Relaxed point defects in Sb4Si3O12 (I-43d)

Each is one defect in a periodic cell, named by the atoms that it adds and removes. Nearby atoms may have rearranged, and its site needn't be the most stable one. Unless it was free, the lattice is the bulk crystal's, which may come from another functional.

One Si vacancy (O48Sb16Si11), relaxed in r2SCAN:
75
Lattice="0 0 -10.3175 0 10.3175 0 10.3175 0 0" pbc="T T T"
Si 7.776 1.243 -10.262
Si 2.509 3.598 -9.89
O 1.133 2.744 -9.833
O 1.203 7.027 -9.775
O 9.298 8.483 -9.847
O 8.83 2.234 -9.525
Sb 0.776 0.816 -9.32
Sb 9.308 4.148 -9.285
O 2.68 0.367 -9.168
O 7.162 0.264 -9.135
Si 0.09 7.77 -8.87
O 7.372 4.503 -8.812
Sb 6.891 8.682 -8.707
Sb 3.858 7.447 -8.585
O 4.961 9.042 -8.564
O 2.824 4.129 -8.362
O 5.542 6.372 -8.433
O 9.59 6.678 -7.987
O 0.856 8.856 -7.919
Si 6.435 5.233 -7.712
O 0.784 1.417 -7.425
O 9.772 3.796 -7.378
Sb 6.306 1.742 -6.96
O 4.267 1.833 -7.021
O 5.45 4.131 -7.031
Sb 3.581 3.624 -6.648
Si 0.139 2.593 -6.534
O 7.319 5.865 -6.498
O 6.693 10.127 -6.346
O 3.279 5.485 -6.138
Sb 9.208 6.35 -6.066
Sb 1.467 9.351 -5.995
O 3.505 9.35 -5.925
O 8.532 8.21 -5.798
O 1.475 3.238 -5.716
O 1.492 7.389 -5.589
O 9.374 1.98 -5.512
Si 7.434 9.241 -5.212
O 6.4 2.282 -5.041
Si 2.617 6.392 -4.971
O 3.878 3.213 -4.722
O 6.151 8.353 -4.522
O 3.808 7.233 -4.214
Si 5.104 2.311 -4.061
Sb 6.124 6.229 -4.077
Sb 4.166 9.214 -4.09
O 8.149 10.096 -4.046
O 1.937 5.433 -3.852
O 4.654 0.767 -3.794
Sb 8.762 1.636 -3.658
Sb 1.578 3.513 -3.631
O 8.107 6.024 -3.632
O 2.273 9.523 -3.614
O 9.935 4.038 -3.447
O 0.356 1.031 -3.309
O 5.485 3.175 -2.76
Si 9.014 5.111 -2.588
Si 1.343 -0.001 -2.517
O 5.792 6.534 -2.166
O 4.679 8.933 -2.238
O 10.013 6.048 -1.7
O 0.494 9.176 -1.739
O 7.996 4.277 -1.625
O 2.296 0.838 -1.528
Sb 8.865 8.768 -1.462
Sb 1.644 6.554 -1.312
Si 5.278 7.781 -1.247
O 8.509 0.385 -1.123
Sb 6.077 3.92 -1.026
O 2.268 4.791 -0.644
O 6.554 2.095 -0.549
O 6.556 8.329 -0.396
Sb 3.897 0.742 -0.308
O 4.06 7.312 -0.265
O 3.784 2.728 -0.096
